Relaxed structures from a DFT study of CF3 adsorbed on bare Ir(111)

They can include metastable forms and reference structures, such as a clean host or a free molecule. Learned potentials proposed many of the starting structures, and made any amorphous part.

A slab (CF3Ir64), relaxed in r2SCAN+rVV10 with the first 32 atoms held:
68
Lattice="10.8437 0 0 -5.4218 9.3909 0 0 0 24" pbc="T T F"
Ir 0 1.565 5
Ir 2.711 1.565 5
Ir 5.422 1.565 5
Ir 8.133 1.565 5
Ir -1.355 3.913 5
Ir 1.355 3.913 5
Ir 4.066 3.913 5
Ir 6.777 3.913 5
Ir -2.711 6.261 5
Ir 0 6.261 5
Ir 2.711 6.261 5
Ir 5.422 6.261 5
Ir -4.066 8.608 5
Ir -1.355 8.608 5
Ir 1.355 8.608 5
Ir 4.066 8.608 5
Ir 1.355 0.783 7.213
Ir 4.066 0.783 7.213
Ir 6.777 0.783 7.213
Ir 9.488 0.783 7.213
Ir 0 3.13 7.213
Ir 2.711 3.13 7.213
Ir 5.422 3.13 7.213
Ir 8.133 3.13 7.213
Ir -1.355 5.478 7.213
Ir 1.355 5.478 7.213
Ir 4.066 5.478 7.213
Ir 6.777 5.478 7.213
Ir -2.711 7.826 7.213
Ir 0 7.826 7.213
Ir 2.711 7.826 7.213
Ir 5.422 7.826 7.213
Ir -1.35 2.345 9.389
Ir 1.363 2.34 9.394
Ir 4.073 2.339 9.392
Ir 6.778 2.339 9.394
Ir -2.702 4.698 9.391
Ir 0.004 4.699 9.396
Ir 2.716 4.692 9.391
Ir 5.427 4.692 9.39
Ir -4.056 7.043 9.392
Ir 1.355 7.043 9.392
Ir 4.072 7.04 9.39
Ir -1.351 7.053 9.405
Ir -5.41 9.386 9.396
Ir -2.696 9.384 9.405
Ir -0.005 9.38 9.405
Ir 2.71 9.387 9.393
Ir 0.001 1.564 11.563
Ir 2.711 1.578 11.56
Ir 5.431 1.575 11.559
Ir 8.139 1.564 11.563
Ir -1.351 3.908 11.562
Ir 1.361 3.908 11.562
Ir 4.072 3.913 11.561
Ir 6.785 3.911 11.563
Ir -2.716 6.248 11.558
Ir 0.014 6.245 11.56
Ir 2.717 6.257 11.562
Ir 5.424 6.256 11.561
Ir -4.077 8.602 11.56
Ir 1.376 8.604 11.559
Ir 4.069 8.606 11.563
Ir -1.35 8.605 11.704
C -1.354 8.612 13.765
F 4.74 0.275 14.3
F -0.782 7.506 14.309
F -2.602 8.672 14.302

A slab (CF3Ir64), relaxed in r2SCAN+rVV10 with the first 32 atoms held:
68
Lattice="10.8437 0 0 -5.4218 9.3909 0 0 0 24" pbc="T T F"
Ir 0 1.565 5
Ir 2.711 1.565 5
Ir 5.422 1.565 5
Ir 8.133 1.565 5
Ir -1.355 3.913 5
Ir 1.355 3.913 5
Ir 4.066 3.913 5
Ir 6.777 3.913 5
Ir -2.711 6.261 5
Ir 0 6.261 5
Ir 2.711 6.261 5
Ir 5.422 6.261 5
Ir -4.066 8.608 5
Ir -1.355 8.608 5
Ir 1.355 8.608 5
Ir 4.066 8.608 5
Ir 1.355 0.783 7.213
Ir 4.066 0.783 7.213
Ir 6.777 0.783 7.213
Ir 9.488 0.783 7.213
Ir 0 3.13 7.213
Ir 2.711 3.13 7.213
Ir 5.422 3.13 7.213
Ir 8.133 3.13 7.213
Ir -1.355 5.478 7.213
Ir 1.355 5.478 7.213
Ir 4.066 5.478 7.213
Ir 6.777 5.478 7.213
Ir -2.711 7.826 7.213
Ir 0 7.826 7.213
Ir 2.711 7.826 7.213
Ir 5.422 7.826 7.213
Ir 1.361 2.345 9.389
Ir 4.076 2.34 9.396
Ir 6.783 2.339 9.392
Ir 9.49 2.339 9.391
Ir -2.705 4.692 9.39
Ir 0.008 4.699 9.394
Ir 2.714 4.698 9.393
Ir 5.427 4.692 9.39
Ir -4.061 7.04 9.391
Ir -1.345 7.042 9.392
Ir 4.067 7.043 9.392
Ir 1.362 7.053 9.405
Ir -2.7 9.388 9.393
Ir 0.013 9.382 9.405
Ir 2.705 9.382 9.405
Ir 5.42 9.386 9.396
Ir 0.006 1.563 11.562
Ir 2.712 1.564 11.564
Ir 5.422 1.577 11.56
Ir 8.141 1.575 11.558
Ir -1.35 3.907 11.563
Ir 1.36 3.908 11.562
Ir 4.069 3.912 11.563
Ir 6.783 3.913 11.561
Ir -0.004 6.248 11.559
Ir 2.725 6.245 11.559
Ir -2.709 6.255 11.561
Ir 5.428 6.257 11.562
Ir -4.06 8.606 11.563
Ir -1.366 8.602 11.559
Ir 4.086 8.604 11.56
Ir 1.361 8.605 11.704
C 1.353 8.604 13.765
F 6.134 0.285 14.302
F 0.741 7.514 14.299
F 2.599 8.62 14.309

A slab (CF3Ir64), relaxed in rev-vdW-DF2 with the first 32 atoms held:
68
Lattice="10.9141 0 0 -5.4571 9.4519 0 0 0 24.156" pbc="T T F"
Ir 0 1.575 5.033
Ir 2.729 1.575 5.033
Ir 5.457 1.575 5.033
Ir 8.186 1.575 5.033
Ir -1.364 3.938 5.033
Ir 1.364 3.938 5.033
Ir 4.092 3.938 5.033
Ir 6.821 3.938 5.033
Ir -2.729 6.302 5.033
Ir 0 6.302 5.033
Ir 2.729 6.302 5.033
Ir 5.457 6.302 5.033
Ir -4.092 8.664 5.033
Ir -1.364 8.664 5.033
Ir 1.364 8.664 5.033
Ir 4.092 8.664 5.033
Ir 1.364 0.788 7.26
Ir 4.092 0.788 7.26
Ir 6.821 0.788 7.26
Ir 9.55 0.788 7.26
Ir 0 3.15 7.26
Ir 2.729 3.15 7.26
Ir 5.457 3.15 7.26
Ir 8.186 3.15 7.26
Ir -1.364 5.514 7.26
Ir 1.364 5.514 7.26
Ir 4.092 5.514 7.26
Ir 6.821 5.514 7.26
Ir -2.729 7.877 7.26
Ir 0 7.877 7.26
Ir 2.729 7.877 7.26
Ir 5.457 7.877 7.26
Ir 1.369 2.36 9.449
Ir 4.102 2.356 9.456
Ir 6.826 2.355 9.453
Ir 9.552 2.355 9.452
Ir -2.724 4.723 9.45
Ir 0.007 4.73 9.454
Ir 2.731 4.729 9.453
Ir 5.461 4.723 9.451
Ir -4.088 7.087 9.451
Ir -1.355 7.088 9.452
Ir 1.37 7.101 9.467
Ir 4.093 7.089 9.452
Ir -2.719 9.449 9.454
Ir 0.014 9.443 9.468
Ir 2.721 9.443 9.467
Ir 5.455 9.448 9.455
Ir 0.005 1.574 11.638
Ir 2.729 1.575 11.639
Ir 5.456 1.588 11.634
Ir 8.193 1.586 11.633
Ir -1.36 3.934 11.638
Ir 1.368 3.934 11.638
Ir 4.095 3.938 11.638
Ir 6.826 3.939 11.636
Ir -2.727 6.297 11.636
Ir -0.006 6.289 11.633
Ir 2.742 6.287 11.634
Ir 5.463 6.298 11.638
Ir -4.087 8.663 11.637
Ir -1.376 8.659 11.635
Ir 4.113 8.66 11.634
Ir 1.369 8.662 11.784
C 1.36 8.663 13.864
F 6.152 0.281 14.403
F 0.762 7.554 14.403
F 2.615 8.702 14.411

A slab (CF3Ir64), relaxed in vdW-DF2 with the first 32 atoms held:
68
Lattice="11.2731 0 0 -5.6365 9.7628 0 0 0 24.9504" pbc="T T F"
Ir 0 1.627 5.198
Ir 2.818 1.627 5.198
Ir 5.637 1.627 5.198
Ir 8.455 1.627 5.198
Ir -1.409 4.068 5.198
Ir 1.409 4.068 5.198
Ir 4.227 4.068 5.198
Ir 7.045 4.068 5.198
Ir -2.818 6.509 5.198
Ir 0 6.509 5.198
Ir 2.818 6.509 5.198
Ir 5.637 6.509 5.198
Ir -4.227 8.949 5.198
Ir -1.409 8.949 5.198
Ir 1.409 8.949 5.198
Ir 4.227 8.949 5.198
Ir 1.409 0.814 7.499
Ir 4.227 0.814 7.499
Ir 7.045 0.814 7.499
Ir 9.864 0.814 7.499
Ir 0 3.254 7.499
Ir 2.818 3.254 7.499
Ir 5.637 3.254 7.499
Ir 8.455 3.254 7.499
Ir -1.409 5.695 7.499
Ir 1.409 5.695 7.499
Ir 4.227 5.695 7.499
Ir 7.045 5.695 7.499
Ir -2.818 8.136 7.499
Ir 0 8.136 7.499
Ir 2.818 8.136 7.499
Ir 5.637 8.136 7.499
Ir 2.827 -0.001 9.76
Ir 1.41 2.44 9.754
Ir 4.234 2.434 9.762
Ir 7.048 2.432 9.758
Ir 9.861 2.432 9.758
Ir -2.817 4.88 9.755
Ir 0.005 4.889 9.76
Ir 2.816 4.888 9.759
Ir 5.637 4.881 9.756
Ir -4.226 7.322 9.756
Ir -1.4 7.325 9.758
Ir 1.412 7.341 9.776
Ir 4.221 7.326 9.758
Ir 0.014 9.754 9.776
Ir 2.803 9.752 9.777
Ir 5.629 9.76 9.762
Ir 0.004 1.628 12.018
Ir 2.815 1.629 12.02
Ir 5.631 1.644 12.014
Ir 8.46 1.641 12.013
Ir -1.405 4.063 12.02
Ir 1.411 4.064 12.018
Ir 4.227 4.069 12.019
Ir 7.048 4.071 12.017
Ir -2.82 6.504 12.016
Ir -0.01 6.495 12.012
Ir 2.831 6.494 12.014
Ir 5.641 6.506 12.018
Ir -4.223 8.949 12.019
Ir -1.424 8.945 12.015
Ir 4.249 8.946 12.013
Ir 1.413 8.947 12.232
C 1.406 8.949 14.34
F 6.442 0.312 14.896
F 0.73 7.866 14.895
F 2.68 8.905 14.899
